Relaxed surfaces of OsSbTe (P21/c)

Miller indices refer to the conventional cell with roughly a = 6.6 Å, b = 6.6 Å, c = 6.7 Å, beta = 114.1°. A slab's termination, or an adsorbate's site, needn't be the most stable one. Unless it was free, the lattice is the bulk crystal's, which may come from another functional.

A (100) slab (8 Os, 8 Sb and 8 Te atoms), relaxed in r2SCAN+rVV10:
24
Lattice="6.564 0 0 0 6.7429 0 0 0 24.6828" pbc="T T F"
Te 5.691 3.243 7.217
Te 4.155 6.614 7.217
Os 6.478 0.864 8.027
Os 3.368 4.235 8.027
Sb 2.306 1.86 8.321
Sb 0.976 5.232 8.321
Sb 5.594 1.569 10.278
Sb 4.252 4.941 10.278
Os 3.252 2.579 10.689
Os 0.03 5.951 10.689
Te 2.438 0.129 11.426
Te 0.844 3.501 11.426
Te 4.126 2.558 13.257
Te 5.72 5.929 13.257
Os 3.312 0.108 13.994
Os 6.534 3.479 13.994
Sb 0.97 1.117 14.405
Sb 2.312 4.489 14.405
Sb 4.258 0.826 16.361
Sb 5.588 4.198 16.361
Os 0.086 1.823 16.656
Os 3.196 5.195 16.656
Te 2.409 2.816 17.466
Te 0.873 6.187 17.466

A (11-1) slab (12 Os, 12 Sb and 12 Te atoms), relaxed in r2SCAN+rVV10:
36
Lattice="7.2945 0 0 -3.5453 8.6311 0 0 0 26.8996" pbc="T T F"
Sb 1.984 5.659 7.5
Te -1.836 5.061 7.575
Te 3.576 1.603 8.52
Sb 0.09 1.933 8.513
Os 0.305 4.422 9.091
Os 5.73 0.073 9.17
Os 3.429 4.275 9.208
Os 1.578 0.008 9.392
Te 0.144 7.058 9.798
Sb 3.691 6.757 9.975
Te 5.582 3.983 10.864
Sb 1.779 3.909 11.168
Sb 5.509 1.133 11.458
Te 1.707 1.055 11.734
Sb 0.102 6.897 12.722
Te 3.576 6.623 12.865
Os 3.816 0.755 13.377
Os -1.592 5.053 13.36
Os 7.024 0.598 13.522
Os 1.592 4.931 13.54
Te 3.719 3.361 14.034
Sb -0.102 3.087 14.177
Te 1.838 0.298 15.166
Sb 5.331 0.22 15.441
Sb -1.779 6.075 15.731
Te 1.713 6.001 16.035
Sb 3.604 3.227 16.924
Te -0.144 2.926 17.101
Os 1.967 1.345 17.508
Os 5.11 1.28 17.729
Os 3.866 5.709 17.692
Os -0.305 5.562 17.808
Sb -0.09 8.051 18.386
Te 3.718 8.381 18.379
Te 1.836 4.923 19.324
Sb 5.31 4.325 19.4

A (001) slab (8 Os, 8 Sb and 8 Te atoms), relaxed in r2SCAN+rVV10:
24
Lattice="6.564 0 0 0 6.6316 0 0 0 25.1963" pbc="T T F"
Te 0.859 3.356 7.316
Sb 2.28 0.002 7.577
Os 3.203 2.314 7.952
Os 0.073 5.623 8.306
Sb 5.586 1.39 8.388
Te 4.161 4.675 8.653
Te 2.415 1.988 10.357
Sb 0.963 5.174 10.611
Os 6.557 0.941 10.811
Os 3.278 4.303 11.307
Sb 4.238 0.084 11.533
Te 5.708 3.266 11.82
Te 0.856 0.634 13.377
Sb 2.326 3.816 13.663
Os 3.286 6.228 13.89
Os 0.007 2.959 14.385
Sb 5.601 5.358 14.586
Te 4.149 1.912 14.84
Te 2.403 5.856 16.543
Sb 0.978 2.51 16.809
Os 6.491 4.908 16.89
Os 3.361 1.585 17.244
Sb 4.284 3.898 17.619
Te 5.705 0.544 17.88

A (010) slab (8 Os, 8 Sb and 8 Te atoms), relaxed in r2SCAN+rVV10:
24
Lattice="6.6316 0 0 -2.7319 6.1646 0 0 0 26.1461" pbc="T T F"
Sb -1.207 5.152 7.082
Te 3.144 2.347 7.269
Os 3.085 4.875 8.238
Os 0.955 1.213 8.296
Te 0.645 3.851 8.946
Sb 5.141 1.05 9.095
Sb 3.802 4.129 10.49
Te 1.967 0.755 10.59
Os 4.3 1.789 11.439
Os -0.423 4.377 11.429
Te 1.901 5.412 12.279
Sb 0.086 2.037 12.393
Sb -1.28 5.119 13.753
Te 3.267 2.33 13.867
Os 0.943 1.295 14.717
Os 2.934 4.871 14.707
Te 0.601 3.837 15.556
Sb 5.168 1.047 15.656
Sb 3.775 4.132 17.051
Te 2.011 0.768 17.2
Os 4.451 1.793 17.908
Os -0.411 4.295 17.851
Te 1.778 5.43 18.877
Sb 0.159 2.07 19.064

A (011) slab (12 Os, 12 Sb and 12 Te atoms), relaxed in r2SCAN+rVV10:
36
Lattice="6.6316 0 0 -2.7319 9.0049 0 0 0 27.8039" pbc="T T F"
Te 4.533 1.312 7.28
Sb -1.294 8.947 7.914
Te 0.626 6.861 8.292
Os 2.852 8.201 8.537
Os 4.387 3.448 8.668
Sb 0.098 3.048 9.354
Sb 3.785 5.873 9.411
Os 0.962 0.853 10.319
Os -0.403 5.39 10.304
Te 3.259 2.191 10.551
Sb 5.176 0.023 10.87
Te -0.76 7.723 11.618
Te 1.939 5.484 11.651
Sb -1.262 4.215 12.464
Te 0.625 2.014 12.789
Os 2.957 3.345 12.966
Os 1.576 7.83 12.976
Sb 3.999 7.3 13.784
Sb 3.8 1.141 14.02
Os 6.223 0.61 14.828
Os 4.843 5.095 14.838
Te 0.543 6.426 15.014
Sb 2.43 4.226 15.34
Te 1.928 0.718 16.186
Te -0.771 2.956 16.153
Sb 2.623 8.418 16.934
Te 4.54 6.249 17.253
Os 1.571 3.05 17.5
Os 0.206 7.587 17.485
Sb 4.014 2.568 18.393
Sb 1.07 5.392 18.45
Os 3.412 4.992 19.136
Os 4.947 0.24 19.267
Te 0.542 1.58 19.512
Sb -0.27 8.498 19.89
Te 3.267 7.128 20.524

A (12-1) slab (16 Os, 16 Sb and 16 Te atoms), relaxed in r2SCAN+rVV10 with the first 14 atoms held:
48
Lattice="7.2945 0 0 0.2039 12.9894 0 0 0 26.3595" pbc="T T F"
Os 0.282 4.176 11.712
Os 3.467 3.978 11.815
Sb 5.525 0.315 12.854
Te 1.7 0.133 13.091
Os 2.157 8.247 13.119
Te 7.324 9.902 13.137
Sb 3.855 10.198 13.095
Te 0.175 6.405 13.222
Os 5.341 8.06 13.241
Te 5.595 3.184 13.268
Sb 3.644 6.109 13.264
Sb 1.769 3.002 13.505
Os 4.032 12.329 14.544
Os 7.216 12.131 14.647
Sb 5.695 10.107 7.224
Te 1.97 9.098 7.415
Os 4.104 9.094 8.945
Os 7.13 8.919 8.988
Sb 1.968 5.106 9.898
Te 5.457 4.918 10.214
Te 3.562 1.69 10.259
Te 3.899 11.28 10.307
Os 5.723 0.082 10.364
Sb 0.089 1.999 10.422
Te 2.039 8.019 10.448
Sb 7.434 10.968 10.393
Os 1.782 12.934 10.558
Sb 5.513 7.788 10.659
Sb 1.98 8.401 15.697
Sb 7.34 5.35 15.819
Os 5.713 3.399 15.875
Te 3.604 4.987 15.891
Te 5.461 8.226 15.946
Os 1.555 3.265 16.033
Te 3.705 1.593 16.148
Te 2.05 11.3 16.082
Sb 7.184 1.259 16.204
Sb 5.53 11.132 16.311
Os 0.326 7.366 17.421
Os 3.452 7.148 17.464
Sb 1.763 5.373 18.419
Te 5.597 5.921 18.585
Os 2.221 11.412 18.621
Sb 3.671 9.312 18.804
Te 0.176 9.679 18.828
Os 5.278 11.307 18.78
Te 7.183 0.062 18.974
Sb 3.58 0.469 18.971

A (21-1) slab (16 Os, 16 Sb and 16 Te atoms), relaxed in r2SCAN+rVV10:
48
Lattice="9.4102 0 0 1.6724 9.6695 0 0 0 26.8839" pbc="T T F"
Sb 7.845 9.488 7.492
Sb 1.709 0.376 8.112
Te 6.471 2.7 8.338
Os 4.14 1.299 8.401
Os 8.608 1.13 8.465
Te 8.399 6.235 8.89
Te 2.986 3.557 9.118
Te 4.564 7.108 9.617
Os 6.925 8.344 9.708
Os 2.305 8.464 9.881
Sb 9.684 2.866 10.059
Sb 9.313 9.309 10.234
Sb 4.284 0.81 10.852
Sb 6.378 3.965 10.958
Os 4.007 4.959 11.184
Os 8.733 4.968 11.249
Te 1.662 6.295 11.322
Te 1.643 0.102 11.839
Te 7.517 7.198 12.126
Te 7.497 1.078 12.658
Os 0.442 2.363 12.666
Os 5.166 2.386 12.689
Sb 2.797 3.425 12.915
Sb 4.865 6.507 13.086
Sb 8.871 4.485 13.798
Sb 1.529 7.567 13.969
Te 4.566 0.244 14.226
Os 3.883 8.629 14.218
Os 8.57 8.606 14.195
Te 6.219 3.794 14.758
Te 1.011 1.221 15.045
Te 2.664 4.697 15.562
Os 5.003 6.024 15.635
Os 9.729 6.033 15.7
Sb 7.358 7.027 15.926
Sb 7.78 0.512 16.032
Sb 4.423 1.683 16.65
Sb 4.052 8.126 16.825
Os 2.021 2.528 17.003
Os 6.811 2.648 17.176
Te 9.171 3.884 17.267
Te 1.34 7.435 17.766
Te 5.337 4.757 17.994
Os 3.456 0.193 18.419
Os 7.924 0.023 18.483
Te 7.265 8.292 18.546
Sb 0.944 0.947 18.772
Sb 5.891 1.504 19.392

A (21-1) slab (16 Os, 16 Sb and 16 Te atoms), relaxed in r2SCAN+rVV10:
48
Lattice="9.4102 0 0 1.6724 9.6695 0 0 0 26.8839" pbc="T T F"
Sb 7.859 9.456 7.478
Sb 1.726 0.374 8.115
Os 4.161 1.287 8.404
Te 6.484 2.68 8.357
Os 8.623 1.119 8.471
Te 8.305 6.187 8.877
Te 2.995 3.549 9.121
Te 4.555 7.111 9.618
Os 6.914 8.341 9.708
Os 2.314 8.485 9.881
Sb 9.695 2.871 10.053
Sb 9.309 9.29 10.223
Sb 4.285 0.807 10.859
Sb 6.375 3.961 10.965
Os 4.007 4.961 11.188
Os 8.731 4.968 11.243
Te 1.661 6.3 11.306
Te 1.648 0.104 11.848
Te 7.514 7.197 12.125
Te 7.497 1.076 12.646
Os 0.442 2.365 12.663
Os 5.166 2.384 12.696
Sb 2.797 3.428 12.922
Sb 4.866 6.507 13.09
Sb 8.87 4.485 13.793
Sb 1.528 7.564 13.962
Te 4.567 0.247 14.238
Os 3.884 8.627 14.221
Os 8.57 8.608 14.188
Te 6.222 3.795 14.759
Te 1.006 1.218 15.036
Te 2.665 4.692 15.578
Os 5.005 6.024 15.641
Os 9.729 6.031 15.696
Sb 7.361 7.031 15.919
Sb 7.779 0.515 16.025
Sb 4.426 1.702 16.661
Sb 4.041 8.121 16.831
Os 2.012 2.507 17.002
Os 6.822 2.651 17.176
Te 9.181 3.881 17.266
Te 1.331 7.443 17.763
Te 5.431 4.805 18.007
Os 3.44 0.204 18.413
Os 7.902 0.035 18.48
Te 7.252 8.312 18.527
Sb 0.927 0.948 18.769
Sb 5.877 1.536 19.406

A (11-2) slab (16 Os, 16 Sb and 16 Te atoms), relaxed in r2SCAN+rVV10:
48
Lattice="9.3308 0 0 -1.846 9.6379 0 0 0 27.1503" pbc="T T F"
Sb 0.015 6.713 7.505
Te 4.527 6.862 8.306
Os 6.992 7.936 8.377
Sb -0.193 9.497 8.513
Os 2.097 7.974 8.609
Te 8.665 3.045 9.028
Te 5.047 0.623 9.144
Sb 2.921 4.058 9.581
Os 0.684 5.302 9.679
Os 5.296 4.971 10.138
Te 7.582 6.258 10.133
Sb 5.845 9.486 10.135
Sb 1.735 7.287 10.984
Os 4.037 2.273 11.076
Te 1.768 0.821 11.233
Os 8.649 1.88 11.508
Sb 6.419 3.163 11.588
Te 4.378 6.5 12.004
Te 0.4 4.247 12.165
Sb 7.706 7.602 12.635
Os 5.474 8.873 12.659
Te 4.872 0.365 12.86
Os 0.756 8.549 12.995
Sb 3.019 3.476 13.159
Sb 8.349 1.231 13.991
Os -0.565 5.795 14.155
Te 6.496 4.341 14.29
Os 4.048 5.471 14.491
Sb 1.816 6.742 14.516
Te 1.637 0.46 14.985
Te 5.144 7.845 15.147
Sb 4.949 1.544 15.562
Os 2.72 2.827 15.642
Te 0.269 3.885 15.918
Os 7.331 2.434 16.074
Sb 7.787 7.057 16.166
Sb 3.677 4.859 17.015
Te 1.94 8.087 17.017
Os 4.226 9.373 17.012
Os -0.493 9.042 17.471
Sb 8.448 0.648 17.569
Te 6.321 4.083 18.006
Te 2.704 1.662 18.123
Os 7.425 6.37 18.542
Sb 0.385 4.847 18.638
Os 2.53 6.408 18.773
Te 4.995 7.482 18.844
Sb 0.176 7.631 19.646

A (11-2) slab (16 Os, 16 Sb and 16 Te atoms), relaxed in r2SCAN+rVV10:
48
Lattice="9.3308 0 0 -1.846 9.6379 0 0 0 27.1503" pbc="T T F"
Sb 0.006 6.698 7.49
Te 4.511 6.852 8.3
Os 6.983 7.936 8.384
Sb -0.204 9.478 8.532
Os 2.077 7.975 8.614
Te 8.749 3.001 9.026
Te 5.045 0.625 9.136
Sb 2.926 4.06 9.576
Os 0.692 5.299 9.671
Os 5.293 4.977 10.14
Te 7.584 6.248 10.127
Sb 5.83 9.483 10.135
Sb 1.738 7.287 10.987
Os 4.037 2.271 11.075
Te 1.77 0.819 11.243
Os 8.651 1.877 11.508
Sb 6.421 3.162 11.58
Te 4.381 6.5 12.005
Te 0.403 4.247 12.163
Sb 7.704 7.6 12.628
Os 5.473 8.874 12.662
Te 4.872 0.367 12.866
Os 0.755 8.547 12.996
Sb 3.02 3.477 13.157
Sb 8.348 1.23 13.994
Os -0.563 5.797 14.154
Te 6.497 4.339 14.284
Os 4.049 5.47 14.488
Sb 1.818 6.744 14.523
Te 1.634 0.46 14.988
Te 5.141 7.844 15.145
Sb 4.948 1.544 15.57
Os 2.717 2.829 15.643
Te 0.267 3.887 15.908
Os 7.331 2.436 16.075
Sb 7.784 7.057 16.163
Sb 3.692 4.861 17.015
Te 1.938 8.096 17.023
Os 4.23 9.368 17.01
Os -0.501 9.045 17.479
Sb 8.442 0.647 17.574
Te 6.323 4.081 18.014
Te 2.619 1.706 18.124
Os 7.446 6.369 18.536
Sb 0.395 4.866 18.619
Os 2.539 6.408 18.766
Te 5.011 7.493 18.85
Sb 0.186 7.647 19.66

A (110) slab (12 Os, 12 Sb and 12 Te atoms), relaxed in r2SCAN+rVV10:
36
Lattice="6.7429 0 0 2.6869 8.9356 0 0 0 27.931" pbc="T T F"
Te 8.73 7.327 7.233
Te 5.264 8.578 8.211
Os 6.844 0.623 8.438
Sb 4.539 1.691 8.582
Os 1.997 5.206 8.597
Sb 1.121 2.86 9.369
Sb 4.219 5.481 9.611
Sb 7.621 6.475 10.432
Os 3.518 3.169 10.458
Os 5.269 7.493 10.731
Te 2.81 8.608 10.8
Te 5.985 3.28 11.591
Te 3.473 0.844 11.819
Te 2.581 4.44 12.71
Os 6.86 5.566 12.752
Os 5.943 0.94 12.951
Sb 4.514 6.593 13.077
Sb 1.556 1.332 13.946
Sb 7.874 7.603 13.985
Sb 4.916 2.343 14.854
Os 3.487 7.996 14.98
Os 2.57 3.37 15.179
Te 6.849 4.495 15.221
Te 5.957 8.091 16.112
Te 3.445 5.656 16.34
Te 6.619 0.328 17.131
Os 4.161 1.443 17.2
Sb 1.809 2.461 17.499
Os 5.912 5.767 17.473
Sb 5.211 3.455 18.32
Sb 8.309 6.075 18.562
Os 7.432 3.73 19.334
Sb 4.891 7.244 19.349
Os 2.586 8.313 19.493
Te 4.165 0.357 19.72
Te 0.7 1.609 20.698

A (12-2) slab (20 Os, 20 Sb and 20 Te atoms), relaxed in r2SCAN+rVV10:
60
Lattice="9.4102 0 0 -0.981 12.1634 0 0 0 27.4436" pbc="T T F"
Te 1.967 10.076 7.637
Sb 6.126 0.85 7.725
Sb 1.881 1.055 8.646
Os 4.265 10.716 8.72
Os -0.142 10.948 8.756
Te 4.213 4.145 8.947
Sb 2.232 7.079 9.41
Te 4.866 8.227 9.351
Os 8.827 1.364 9.511
Os 4.283 1.492 9.496
Sb 6.788 11.12 9.49
Te -0.045 4.013 9.708
Te 6.578 2.235 10.616
Os 2.373 4.895 10.881
Sb 3.312 11.448 10.908
Os 7.043 4.798 11.021
Sb 8.285 7.032 11.045
Te 0.675 10.184 11.027
Te 2.969 2.391 11.713
Os 1.225 7.658 11.769
Os 5.952 7.685 11.806
Sb 0.323 1.16 11.877
Sb 4.702 5.4 11.864
Te 6.538 10.268 12.24
Te 3.585 8.495 12.845
Sb 1.38 5.462 13.182
Sb 6.366 1.228 13.3
Te 8.12 4.296 13.35
Os -0.535 11.105 13.266
Os 4.186 11.093 13.302
Os 3.991 1.809 14.142
Te 0.057 8.606 14.094
Sb 1.81 11.675 14.144
Os 8.712 1.797 14.178
Sb 6.796 7.44 14.261
Te 4.591 4.407 14.599
Te 1.638 2.634 15.203
Os 2.224 5.217 15.637
Sb 3.474 7.502 15.579
Sb 7.854 11.742 15.567
Os 6.951 5.244 15.675
Te 5.207 10.511 15.731
Te 7.501 2.718 16.417
Sb -0.109 5.87 16.399
Os 1.133 8.104 16.423
Sb 4.865 1.454 16.536
Os 5.803 8.007 16.563
Te 1.598 10.667 16.828
Te 8.222 8.889 17.735
Os 3.894 11.41 17.948
Os -0.651 11.538 17.933
Sb 1.388 1.782 17.953
Sb 5.944 5.823 18.033
Te 3.311 4.675 18.092
Te 3.963 8.757 18.497
Os 8.318 1.954 18.687
Os 3.911 2.186 18.724
Sb 6.295 11.847 18.797
Sb 2.05 12.052 19.718
Te 6.209 2.826 19.807

A (21-3) slab (20 Os, 20 Sb and 20 Te atoms), relaxed in r2SCAN+rVV10:
60
Lattice="9.8131 0 0 -3.6671 13.3623 0 0 0 26.5044" pbc="T T F"
Sb 2.59 11.298 7.275
Sb 4.928 5.029 7.715
Te 3.608 0.9 8.587
Te 2.187 7.857 9.075
Os 3.77 9.945 9.067
Te 6.939 0.891 9.191
Sb 0.334 2.386 9.214
Os 5.359 2.991 9.156
Os 1.5 12.185 9.424
Os 3.267 5.47 9.605
Te 5.971 8.699 9.614
Sb -0.216 10.341 9.892
Te 7.249 4.424 10.558
Sb 3.531 3.247 10.84
Te -3.311 12.278 10.849
Os 1.945 1.242 10.855
Os 0.242 8.001 10.905
Te 1.074 5.469 11.242
Sb 3.106 11.108 11.163
Sb 4.694 6.7 11.273
Os -2.163 9.845 11.472
Os -0.369 3.166 11.572
Te 0.465 13.272 11.805
Sb 7.769 1.251 11.92
Sb -1.715 7.494 12.51
Te 1.879 8.944 12.649
Os 6.377 5.566 12.908
Os 4.568 12.258 12.92
Sb 1.355 2.086 13.217
Te 5.569 9.799 13.171
Te 4.816 3.415 13.334
Sb -0.783 11.128 13.287
Os 5.817 0.956 13.584
Os 4.009 7.648 13.596
Te 8.507 4.27 13.856
Sb 2.287 5.72 13.995
Sb 2.616 11.964 14.585
Te -3.56 13.304 14.699
Os 0.941 10.048 14.932
Os 2.735 3.369 15.032
Sb 5.691 6.514 15.232
Sb 7.279 2.106 15.342
Te -0.502 7.745 15.263
Os 0.33 5.213 15.599
Os -1.373 11.973 15.649
Te 3.883 0.936 15.656
Sb 6.854 9.967 15.665
Te 3.137 8.791 15.946
Sb 0.788 2.874 16.612
Te 4.414 4.515 16.891
Os 7.118 7.745 16.899
Os 8.886 1.029 17.08
Os 5.026 10.223 17.348
Sb 0.238 10.828 17.291
Te 3.446 12.324 17.314
Os 6.615 3.269 17.437
Te 8.198 5.358 17.43
Te -3.036 12.315 17.917
Sb 5.457 8.185 18.789
Sb 7.795 1.916 19.23

A (22-1) slab (20 Os, 20 Sb and 20 Te atoms), relaxed in r2SCAN+rVV10:
60
Lattice="9.3308 0 0 0.83 12.3566 0 0 0 26.862" pbc="T T F"
Te 5.728 8.418 7.214
Te 8.497 5.513 7.533
Os 3.655 7.446 8.281
Os 8.062 8.026 8.302
Sb 4.57 5.141 8.486
Sb 7.485 1.89 8.704
Sb 1.189 7.487 9.113
Sb 8.402 10.395 9.305
Te 2.857 2.429 9.421
Os 6.85 4.395 9.405
Os 2.143 5.064 9.434
Te 5.821 11.711 9.468
Te 9.278 3.961 10.421
Te 7.097 6.922 10.387
Os 5.438 1.824 10.459
Sb 4.505 8.265 10.483
Os 0.6 1.392 10.575
Sb 2.549 11.458 10.768
Sb 7.593 1.004 11.637
Os 9.492 11.018 11.631
Sb 5.7 4.055 11.728
Os 4.764 10.55 11.675
Te 3.083 5.359 11.83
Te 0.988 8.465 11.843
Te 7.236 9.911 12.566
Te 4.353 0.688 12.666
Sb 1.718 1.927 12.817
Os 8.059 7.36 12.844
Os 3.417 7.857 12.823
Sb 9.119 5.016 13.078
Sb 5.66 7.03 13.784
Os 2.031 4.19 14.039
Os 6.719 4.686 14.018
Sb 3.73 10.119 14.045
Te 1.094 11.359 14.196
Te 7.542 2.136 14.296
Te 4.459 3.581 15.019
Te 2.365 6.687 15.032
Sb 9.079 7.991 15.134
Os 5.286 1.028 15.231
Os 0.684 1.497 15.187
Sb 7.185 11.042 15.225
Sb 2.898 0.589 16.094
Os 4.848 10.655 16.287
Sb 0.943 3.781 16.379
Te 5.5 8.085 16.441
Os 9.34 10.222 16.403
Te 7.682 5.125 16.475
Te 8.957 0.336 17.394
Os 3.304 6.982 17.428
Te 2.591 9.617 17.441
Os 7.929 7.651 17.457
Sb 6.377 1.652 17.557
Sb 4.258 4.559 17.749
Sb 7.294 10.157 18.158
Sb 0.878 6.906 18.376
Os 6.716 4.02 18.56
Os 1.792 4.6 18.581
Te 6.282 6.534 19.329
Te 9.05 3.628 19.648
